Relaxed structures from a DFT study of a free-standing (001) film of 6 cation layers cut from polar orthorhombic (Pca21) HfO2; polar axis c, with 1 HCl taken up on each face per 26 Å² cell, faces named by its polarization as cut

They can include metastable forms, forms that only their symmetry keeps from distorting, and reference structures, such as a clean host or a free molecule. Many lattices were held, and may come from another functional. Learned potentials proposed many of the starting structures, and made any amorphous part.

A film (2 Cl, 2 H, 12 Hf and 24 O atoms), relaxed in r2SCAN+rVV10:
40
Lattice="5.0147 0 0 0 5.2247 0 0 0 30.8" pbc="T T F"
Cl 2.447 0.573 7.019
H 0.242 4.249 7.047
O 0.078 4.433 7.975
O 4.815 1.909 8.112
Hf 1.058 0.75 8.982
Hf 4.027 3.264 9.273
O 2.484 2 9.981
O 2.545 4.594 10.032
O 0.013 4.726 10.475
O 0.033 2.113 10.655
Hf 3.559 0.749 11.412
Hf 1.474 3.401 11.449
O 2.931 2.475 12.47
O 2.096 5.105 12.502
O 4.587 0.706 13.194
O 0.417 3.339 13.205
Hf 3.959 2.43 14.246
Hf 1.046 5.052 14.26
O 2.472 1.112 15.138
O 2.535 3.718 15.14
O 0.029 1.214 15.659
O 4.979 3.82 15.662
Hf 3.554 5.105 16.54
Hf 1.452 2.502 16.554
O 2.929 1.597 17.593
O 2.077 4.229 17.605
O 0.426 2.455 18.33
O 4.6 5.049 18.299
Hf 3.981 1.53 19.351
Hf 1.052 4.182 19.388
O 2.54 2.818 20.146
O 2.52 0.206 20.325
O 0.038 0.335 20.767
O 4.992 2.93 20.82
Hf 1.52 1.667 21.528
Hf 3.565 4.181 21.818
O 2.311 3.019 22.689
O 2.582 0.494 22.826
H 2.742 0.673 23.756
Cl 4.954 4.36 23.781

A film (2 Cl, 2 H, 12 Hf and 24 O atoms), relaxed in r2SCAN+rVV10:
40
Lattice="5.0147 0 0 0 5.2247 0 0 0 31.1" pbc="T T F"
Cl 4.486 1.402 7.002
O 3.65 3.948 7.877
H 2.573 5.224 8.016
O 1.986 0.669 8.466
Hf 0.091 4.947 8.76
Hf 3.023 2.444 9.024
O 1.243 3.352 9.277
O 4.532 1.226 10.051
O 4.039 3.929 10.366
O 2.312 1.808 11.044
Hf 0.563 2.789 11.287
Hf 3.378 0.206 11.701
O 1.635 4.41 11.908
O 4.939 1.329 12.676
O 4.417 3.837 12.903
O 2.692 0.765 13.654
Hf 0.933 4.977 13.873
Hf 3.789 2.373 14.291
O 2.029 3.371 14.502
O 0.315 1.227 15.274
O 4.803 3.945 15.478
O 3.096 1.814 16.258
Hf 1.336 2.809 16.463
Hf 4.178 0.188 16.873
O 2.403 4.443 17.067
O 0.703 1.337 17.86
O 0.177 3.844 18.07
O 3.49 0.73 18.841
Hf 1.722 4.992 19.052
Hf 4.569 2.359 19.447
O 2.756 3.31 19.586
O 1.055 1.208 20.434
O 0.532 3.934 20.704
O 3.826 1.807 21.397
Hf 2.163 2.865 21.592
Hf 4.858 0.178 21.996
O 3.07 4.516 22.092
O 1.169 1.627 22.939
H 1.102 1.782 23.887
Cl 0.385 4.287 24.098
